Relaxed crystal structures

Re3OsN (P63mc), relaxed in PBEsol:
{"group": "P6_3mc", "cell": {"a": 2.787, "c": 18.532}, "sites": [["Re", "2b", "1/3", "2/3", 0], ["N", "2b", "1/3", "2/3", 0.5751], ["Re", "2b", "1/3", "2/3", 0.1525], ["Re", "2b", "1/3", "2/3", 0.7662], ["Os", "2b", "1/3", "2/3", 0.3867]]}
